Relaxed crystal structures

SrCdB2O5 (C2/c), relaxed in r2SCANh:
{"group": "C2/c", "cell": {"a": 7.622, "b": 10.157, "c": 11.126, "beta": 99.15}, "sites": [["Sr", "4e", 0, 0.131, 0.25], ["Sr", "4e", 0, 0.6842, 0.25], ["Cd", "8f", 0.1637, 0.4017, 0.443], ["B", "8f", 0.0928, 0.1361, 0.0039], ["B", "8f", 0.2279, 0.4036, 0.1688], ["O", "8f", 0.0612, 0.195, 0.4765], ["O", "8f", 0.1123, 0.1153, 0.881], ["O", "8f", 0.1205, 0.4944, 0.6267], ["O", "8f", 0.2077, 0.3218, 0.2606], ["O", "8f", 0.2183, 0.096, 0.0961]]}

Sr2B2O5 (P21/c), relaxed in r2SCANh:
{"group": "P2_1/c", "cell": {"a": 7.751, "b": 5.329, "c": 11.864, "beta": 92.73}, "sites": [["Sr", "4e", 0.1185, 0.0471, 0.3679], ["Sr", "4e", 0.3759, 0.5889, 0.1604], ["B", "4e", 0.1605, 0.0456, 0.0838], ["B", "4e", 0.34, 0.5699, 0.4047], ["O", "4e", 0.0992, 0.5954, 0.6683], ["O", "4e", 0.1461, 0.2027, 0.5719], ["O", "4e", 0.2526, 0.6035, 0.5058], ["O", "4e", 0.3568, 0.1531, 0.8531], ["O", "4e", 0.3929, 0.7128, 0.8579]]}

Sr6Y2Al4O15 (C2), relaxed in r2SCANh:
{"group": "C2", "cell": {"a": 17.549, "b": 5.722, "c": 7.681, "beta": 90.75}, "sites": [["Sr", "2a", 0, 0, 0], ["Sr", "2b", 0, 0.9357, 0.5], ["Sr", "4c", 0.159, 0.5645, 0.9671], ["Sr", "4c", 0.1733, 0.5456, 0.5043], ["Y", "4c", 0.157, 0.0407, 0.2462], ["Al", "4c", 0.0131, 0.5008, 0.2266], ["Al", "4c", 0.1908, 0.0523, 0.7561], ["O", "2a", 0, 0.5042, 0], ["O", "4c", 0.0433, 0.2165, 0.2719], ["O", "4c", 0.0705, 0.6136, 0.6918], ["O", "4c", 0.0882, 0.7044, 0.2587], ["O", "4c", 0.1371, 0.0328, 0.9479], ["O", "4c", 0.1593, 0.0399, 0.5372], ["O", "4c", 0.2399, 0.32, 0.7668], ["O", "4c", 0.2393, 0.3295, 0.2268]]}

SrZnB2O5 (C2), relaxed in r2SCANh:
{"group": "C2", "cell": {"a": 6.204, "b": 9.05, "c": 3.811, "beta": 97.99}, "sites": [["Sr", "2a", 0, 0, 0], ["Zn", "2b", 0, 0.4157, 0.5], ["B", "4c", 0.1788, 0.7045, 0.3702], ["O", "2b", 0, 0.7713, 0.5], ["O", "4c", 0.1991, 0.2923, 0.8115], ["O", "4c", 0.2258, 0.5593, 0.4234]]}

SrZnB2O5 (C2/c), relaxed in r2SCANh:
{"group": "C2/c", "cell": {"a": 7.511, "b": 9.498, "c": 10.97, "beta": 97.72}, "sites": [["Sr", "4e", 0, 0.1302, 0.25], ["Sr", "4e", 0, 0.6802, 0.25], ["Zn", "8f", 0.1683, 0.4031, 0.4459], ["B", "8f", 0.0868, 0.1363, 0.0013], ["B", "8f", 0.2216, 0.4068, 0.1684], ["O", "8f", 0.0696, 0.2004, 0.4786], ["O", "8f", 0.1113, 0.1134, 0.8775], ["O", "8f", 0.1076, 0.4963, 0.6117], ["O", "8f", 0.2048, 0.3335, 0.2712], ["O", "8f", 0.2127, 0.0906, 0.0923]]}
